Relaxed surfaces of CdBr3Cl2 (P-1)

Miller indices refer to the conventional cell with roughly a = 3.9 Å, b = 10.1 Å, c = 10.6 Å, alpha = 65.5°, beta = 104.8°, gamma = 107.7°. A slab's termination, or an adsorbate's site, needn't be the most stable one. Unless it was free, the lattice is the bulk crystal's, which may come from another functional.

A (10-1) slab (18 Br, 6 Cd and 12 Cl atoms), relaxed in r2SCAN+rVV10 with the first 14 atoms held:
36
Lattice="10.064 0 0 3.0323 9.9319 0 0 0 25.1306" pbc="T T F"
Cl 7.094 1.608 10.749
Br 5.717 6.923 10.824
Cd 9.479 2.498 11.421
Br 1.725 3.629 12.037
Cl 11.132 8.263 12.006
Br 3.047 1.462 12.246
Br 9.595 6.428 12.246
Cl 8.059 4.594 12.486
Br 7.402 9.227 12.455
Cd 6.679 0.426 13.071
Cl 9.065 1.317 13.743
Br 3.41 5.933 13.668
Cl 5.771 2.583 14.307
Br 4.393 7.898 14.382
Cl 8.645 0.619 7.19
Br 2.944 2.453 7.705
Cd 0.552 1.732 8.105
Br 4.366 0.263 8.34
Cl 2.55 7.353 8.658
Br 11.135 5.652 8.841
Br 8.785 8.211 8.816
Cl 9.359 3.773 9.062
Cd 11.091 9.421 9.454
Br 4.919 4.893 10.075
Cl 0.385 0.348 10.287
Cd 8.156 3.412 15.084
Cl 9.874 9.092 15.405
Br 10.529 4.523 15.675
Br 8.158 7.191 15.69
Cl 6.696 5.477 15.933
Br 1.83 2.51 16.21
Cd 5.64 1.17 16.47
Br 3.255 0.379 16.862
Br 12.041 6.936 17.271
Cl 7.606 2.29 17.374
Br 2.815 8.988 17.891

A (1-10) slab (18 Br, 6 Cd and 12 Cl atoms), relaxed in r2SCAN+rVV10 with the first 12 atoms held:
36
Lattice="9.4877 0 0 3.5982 9.9456 0 0 0 24.7222" pbc="T T F"
Br 9.632 7.057 10.96
Cd 12.107 7.971 11.137
Cl 5.161 8.658 11.21
Br 6.071 3.196 11.78
Cl 9.988 2.057 12.219
Br 2.015 3.92 12.361
Br 8.558 8.893 12.361
Cl 3.529 5.783 12.503
Br 7.446 4.644 12.942
Cl 11.955 9.128 13.512
Cd 5.009 9.814 13.586
Br 3.886 0.783 13.763
Br 9.651 8.682 6.545
Cl 4.658 9.876 7.385
Cd 11.889 8.966 7.696
Br 5.894 4.291 7.936
Br 4.755 0.288 8.283
Cl 9.538 3.154 8.748
Br 11.047 4.843 8.679
Cl 3.252 6.807 8.792
Br 7.128 5.889 9.037
Cd 1.124 0.916 9.765
Cl 8.005 0.296 9.92
Br 3.663 1.804 9.914
Br 9.855 6.036 14.809
Cl 5.513 7.544 14.802
Cd 2.906 6.924 14.957
Br 6.39 1.951 15.685
Cl 0.778 1.032 15.93
Br 2.471 2.997 16.043
Cl 3.98 4.686 15.975
Br 8.763 7.552 16.439
Br 7.623 3.549 16.786
Cd 5.227 8.819 17.026
Cl 2.97 7.91 17.337
Br 7.465 9.103 18.177

A (10-1) slab (18 Br, 6 Cd and 12 Cl atoms), relaxed in r2SCAN+rVV10 with the first 14 atoms held:
36
Lattice="10.064 0 0 3.0323 9.9319 0 0 0 24.4707" pbc="T T F"
Cd 0.738 1.523 10.164
Cl 2.392 7.288 10.749
Br 3.048 2.655 10.78
Br 4.37 0.487 10.989
Br 10.919 5.453 10.989
Cl 9.382 3.619 11.229
Br 8.725 8.252 11.198
Cd 11.035 9.383 11.814
Br 4.733 4.958 12.411
Cl 0.324 0.342 12.486
Cl 7.094 1.608 13.05
Br 5.717 6.923 13.125
Cd 9.479 2.498 13.722
Cl 11.132 8.263 14.307
Cl 3.462 6.522 6.993
Br 4.342 2.163 7.26
Br 5.549 0.05 7.424
Br 10.008 7.766 7.399
Br 1.929 4.69 7.481
Cl 10.441 2.96 7.928
Br 6.048 4.106 8.328
Cd 12.408 8.405 8.312
Cl 4.557 9.459 8.799
Br 7.396 5.894 9.07
Cl 8.337 0.658 9.561
Br 1.695 3.66 14.448
Cl 7.998 4.617 14.458
Br 9.499 6.35 14.453
Br 2.98 1.482 14.612
Br 7.191 9.124 14.691
Cd 6.586 0.205 15.187
Br 4.871 4.506 15.899
Cl 8.882 1.596 16.094
Cd 6.994 3.155 16.84
Cl 5.813 1.007 17.407
Br 6.757 5.372 18.089

A (10-1) slab (18 Br, 6 Cd and 12 Cl atoms), relaxed in r2SCAN+rVV10 with the first 14 atoms held:
36
Lattice="10.064 0 0 3.0323 9.9319 0 0 0 24.4707" pbc="T T F"
Cd 0.738 1.523 10.164
Cl 2.392 7.288 10.749
Br 3.048 2.655 10.78
Br 4.37 0.487 10.989
Br 10.919 5.453 10.989
Cl 9.382 3.619 11.229
Br 8.725 8.252 11.198
Cd 11.035 9.383 11.814
Br 4.733 4.958 12.411
Cl 0.324 0.342 12.486
Cl 7.094 1.608 13.05
Br 5.717 6.923 13.125
Cd 9.479 2.498 13.722
Cl 11.132 8.263 14.307
Cl 3.5 6.501 7.018
Br 4.284 2.113 7.312
Br 5.576 0.045 7.388
Br 10.047 7.763 7.389
Br 1.952 4.682 7.49
Cl 10.454 2.955 7.924
Cd 12.427 8.402 8.31
Br 5.976 4.07 8.395
Cl 4.568 9.456 8.804
Br 7.264 5.885 9.173
Cl 8.342 0.659 9.562
Br 1.696 3.656 14.448
Cl 7.996 4.615 14.454
Br 9.497 6.347 14.451
Br 2.985 1.477 14.611
Br 7.204 9.123 14.687
Cd 6.597 0.207 15.197
Br 4.872 4.511 15.918
Cl 8.876 1.599 16.096
Cd 6.985 3.155 16.859
Cl 5.81 1.003 17.415
Br 6.804 5.379 18.101

A (010) slab (24 Br, 8 Cd and 16 Cl atoms), relaxed in r2SCAN+rVV10:
48
Lattice="7.8395 0 0 -1.4464 10.2832 0 0 0 32.029" pbc="T T F"
Br -0.449 4.256 7.381
Br 7.178 1.995 7.964
Br 2.036 0.889 8.176
Br 5.549 9.425 8.608
Br 2.664 10.076 8.657
Cl 0.186 6.903 10.043
Cl 3.971 6.734 10.129
Cl 2.083 3.974 10.858
Cl 6.028 3.983 10.895
Cd 2.126 8.442 10.859
Cd 6 8.402 10.932
Br 1.834 1.747 11.61
Br 5.766 1.718 11.598
Cd 0.162 5.347 12.215
Cl 0.166 9.692 12.218
Cd 4.039 5.333 12.309
Cl 4.017 9.706 12.298
Cl 2.078 6.88 13.105
Cl 6.037 6.88 13.066
Br 0.174 3.547 14.179
Br 4.085 3.526 14.211
Br 1.612 0.992 15.651
Br 5.543 1.003 15.673
Br -0.656 5.119 15.986
Br 3.25 5.111 16.043
Br 0.982 9.238 16.378
Br 4.891 9.227 16.356
Br 2.421 6.682 17.85
Br 6.348 6.704 17.818
Cl 0.517 3.35 18.924
Cl 4.397 3.35 18.963
Cl 6.416 0.524 19.731
Cd 6.395 4.897 19.72
Cl 2.429 0.538 19.811
Cd 2.432 4.883 19.814
Br 0.761 8.483 20.419
Br 4.668 8.512 20.431
Cd 4.434 1.828 21.097
Cl 4.405 6.247 21.134
Cd 0.469 1.788 21.17
Cl 0.511 6.256 21.171
Cl 6.463 3.496 21.9
Cl 2.408 3.327 21.986
Br 7.77 0.153 23.372
Br 4.885 0.805 23.421
Br 0.558 9.341 23.853
Br 3.256 8.235 24.065
Br 3.043 5.974 24.648

A (1-21) slab (24 Br, 8 Cd and 16 Cl atoms), relaxed in r2SCAN+rVV10 with the first 14 atoms held:
48
Lattice="10.4631 0 0 0.6721 12.0899 0 0 0 25.8035" pbc="T T F"
Br 10.458 11.013 10.911
Br 0.871 0.176 12.081
Br 9.388 7.647 12.346
Cl 5.565 8.552 12.5
Cd 7.121 6.304 12.569
Cl 8.187 3.903 12.814
Br 1.265 4.511 12.902
Br 6.833 10.556 12.902
Cl 4.807 5.12 12.99
Cd 5.872 2.719 13.235
Cl 7.429 0.471 13.303
Br 3.605 1.376 13.457
Br 1.659 8.847 13.723
Br 3.207 10.1 14.893
Cl 4.575 8.289 7.24
Br 10.74 6.674 7.49
Br 8.146 2.495 7.831
Cl 3.979 4.5 7.861
Cd 2.805 6.692 7.873
Br 7.483 0.076 8.435
Br 7.773 9.762 9.142
Br 10.121 2.956 9.194
Cd 5.383 8.543 9.661
Cl 6.609 6.216 9.992
Br 10.075 7.084 10.006
Cl 3.754 10.59 9.963
Br 4.27 0.412 10.205
Cd 4.381 4.795 10.366
Cl 3.189 7.149 10.401
Cl 5.698 2.552 10.599
Br 1.888 3.428 10.631
Br 0.687 5.518 15.094
Cl 7.248 6.491 15.212
Cl 9.947 1.941 15.331
Cd 8.674 4.303 15.408
Br 8.723 8.544 15.642
Cl 6.467 2.816 15.788
Br 2.993 1.807 15.851
Cl 9.945 10.451 15.948
Cd 7.819 0.574 16.001
Br 6.123 11.04 15.961
Br 3.365 5.628 16.757
Cd 10.285 2.384 17.873
Cl 9.118 4.566 17.918
Br 5.19 5.533 18.175
Br 5.664 11.44 18.2
Br 2.316 2.16 18.372
Cl 8.453 0.801 18.45

A (-111) slab (18 Br, 6 Cd and 12 Cl atoms), relaxed in r2SCAN+rVV10 with the first 12 atoms held:
36
Lattice="9.4877 0 0 3.8141 9.6587 0 0 0 25.6479" pbc="T T F"
Cl 3.529 6.851 11.071
Br 6.071 4.187 11.415
Br 2.015 5.08 11.668
Br 7.446 5.973 11.921
Cl 9.988 3.309 12.265
Cl 5.377 9.495 12.641
Cd 12.323 8.834 12.841
Br 9.848 7.923 13.035
Br 4.96 0.502 13.609
Br 3.886 2.739 14.183
Cd 1.41 1.828 14.376
Cl 8.357 1.167 14.576
Cl 3.24 6.379 7.105
Br 5.824 3.636 7.584
Br 11.172 4.71 7.869
Br 6.923 5.622 7.899
Cl 5.017 9.137 8.6
Cl 9.519 3.15 8.669
Br 9.675 7.613 8.898
Cd 12.246 8.164 8.871
Br 4.729 0.098 9.637
Cd 1.065 1.41 10.213
Br 3.587 2.261 10.377
Cl 8.086 0.599 10.747
Cl 3.676 7.325 15.161
Br 6.15 4.611 15.409
Br 2.218 5.586 15.726
Br 7.583 6.343 15.973
Cl 10.18 3.699 16.272
Cl 1.898 0.118 16.372
Cd 12.547 9.466 16.668
Br 10.136 8.411 17.175
Br 5.23 0.828 17.982
Cd 1.739 2.067 17.987
Cl 9.07 1.135 18.797
Br 3.916 2.977 18.889

A (100) slab (18 Br, 6 Cd and 12 Cl atoms), relaxed in r2SCAN+rVV10 with the first 14 atoms held:
36
Lattice="10.064 0 0 4.3555 9.6381 0 0 0 25.3395" pbc="T T F"
Cl 13.42 8.338 10.815
Cl 8.059 2.21 10.857
Br 9.595 4.003 11.311
Cl 11.132 5.797 11.765
Cl 10.126 9.306 11.807
Br 3.41 3.018 12.45
Br 7.402 6.527 12.539
Cd 8.156 0.247 12.76
Br 6.08 8.618 13.145
Cd 9.712 7.351 13.529
Br 10.466 1.071 13.751
Br 4.393 4.58 13.839
Cl 6.735 1.802 14.524
Cl 12.097 7.93 14.483
Cl 9.588 2.386 7.096
Br 11.082 4.179 7.753
Cl 11.563 9.578 8.077
Cl 12.581 5.923 8.389
Br 8.754 6.807 8.734
Br 4.78 2.977 8.86
Br 6.371 4.652 8.88
Cd 9.364 0.774 9.026
Br 7.4 8.838 9.368
Cd 11.146 7.653 9.633
Br 1.719 1.311 10.068
Br 8.152 3.578 15.042
Cl 8.785 9.083 15.319
Cl 9.737 5.447 15.541
Br 2.219 2.1 16.015
Cd 11.157 9.372 16.378
Cd 8.359 7.153 16.919
Br 6.005 6.194 17.011
Br 4.601 8.376 17.309
Br 3.959 2.599 17.477
Br 8.89 0.8 17.58
Cl 10.198 8.006 18.325

A (-122) slab (24 Br, 8 Cd and 16 Cl atoms), relaxed in r2SCAN+rVV10 with the first 15 atoms held:
48
Lattice="10.4631 0 0 5.6645 10.1219 0 0 0 28.0214" pbc="T T F"
Cd 1.456 1.286 11.998
Br 2.832 5.061 11.997
Cd 14.671 8.836 11.996
Cl 9.605 0.983 13.217
Br 12.404 8.279 13.238
Cl 12.027 3.619 13.445
Br 9.67 6.468 13.477
Br 6.064 0.573 13.676
Br 8.122 4.801 13.875
Cl 5.764 7.65 13.907
Cl 2.522 0.164 14.135
Br 5.388 2.99 14.114
Cd 3.12 2.433 15.357
Br 4.496 6.208 15.355
Cd 5.872 9.982 15.354
Cl 13.442 5.579 7.094
Cl 14.979 8.842 7.164
Br 12.2 4.115 8.265
Cd 13.193 7.768 8.701
Cd 9.998 0.287 8.913
Br 10.633 7.418 8.878
Cl 10.691 2.483 9.755
Br 9.967 9.775 9.859
Br 8.183 5.317 9.96
Cl 13.403 10.07 10.039
Br 6.576 3.708 10.365
Cl 4.177 6.601 10.476
Cl 6.539 9.175 10.696
Br 3.778 1.905 10.762
Cl 11.206 2.245 16.426
Br 14.019 9.481 16.547
Cl 3.155 4.806 16.73
Br 11.283 7.663 16.768
Br 7.681 1.748 17.09
Br 9.728 6.014 17.198
Cl 7.296 8.951 17.308
Cl 4.126 1.326 17.429
Br 6.976 4.129 17.677
Cd 1.741 1.16 18.663
Cd 4.635 3.662 18.723
Br 5.881 7.337 18.797
Br 10.118 0.688 20.075
Cl 4.665 5.93 20.095
Cl 2.836 2.888 20.195
Br 12.772 9.017 20.167
Br 9.495 3.334 20.513
Br 11.058 7.425 20.529
Br 8.852 5.62 20.969
